Computed properties of CuSiS3 (C2/m)

CuSiS3 was modelled from PdSiS3 (C2/m; itself a constructed crystal) by replacing Pd by Cu.

How was it computed?
r2SCAN+rVV10: meta-GGA DFT (our DFT code), gave the structure
rVV10: plane-wave DFT (our DFT code), relaxed for itself
PBEsol+SOC: plane-wave DFT (VASP), at the r2SCAN+rVV10 geometry

Computing times, on virtual CPUs of a shared AMD EPYC server
Method | k-points | One run
r2SCAN+rVV10 (our DFT code) | 10×10×4 | 2.1 min on 2 CPUs
rVV10 (our DFT code) | 10×10×4 | 74 s on 2 CPUs
PBEsol+SOC (VASP) | 10×10×4 | not given
r2SCAN+rVV10 (our DFT code, second run) | 10×10×4 | 69 s on 2 CPUs
HSE06 (our DFT code) | 10×10×4 | 2.3 min on 16 CPUs
One run is the wall time to compute the 10-atom cell from scratch, at fixed geometry with those k-points, plus any analysis of its bands, orbitals and charges, which differs between methods.

The cell's proportions changed by 26% as it relaxed. r2SCAN+rVV10 tends to overstate a metal's moments. The formation energy's elemental references include the S8 molecule. The density of states is a broadened average over interpolated bands, and can be 20% or more from the value at the Fermi level itself. The spins were started parallel, and another order may lie lower.

Where are the atoms?
The crystal is monoclinic (C2/m). Its primitive cell in POSCAR format:
CuSiS3
1.0
-3.3696 0 0
1.6848 1.3103 -6.184
0 -9.3567 -1.0141
Si S Cu
2 6 2
Direct
0.5793 0.1585 0.7792
0.4207 0.8415 0.2208
0.8662 0.7324 0.0915
0.1338 0.2676 0.9085
0.6598 0.3197 0.5905
0.3402 0.6803 0.4095
0.5884 0.1768 0.2599
0.4116 0.8232 0.7401
0.8832 0.7664 0.5723
0.1168 0.2336 0.4277

What does the calculation predict?
Property | r2SCAN+rVV10 | rVV10 | PBEsol+SOC
Formation energy (eV/atom) | −0.580 | −0.515 | n/a
Spin moment per atom (μB) | 0.18 | 0.10 | 0.08
Volume per atom (Å³) | 19.94 | 20.47 | n/a
Bulk modulus (GPa) | n/a | 29 | n/a
Density of states at E_F (states/eV per atom) | 0.26 | 0.50 | 0.56

It has no band gap in r2SCAN+rVV10, and the states at the Fermi level are mainly S p and Cu d.

What is known of its stability?
At 0 K, r2SCAN+rVV10 finds no imaginary vibration at the zone centre.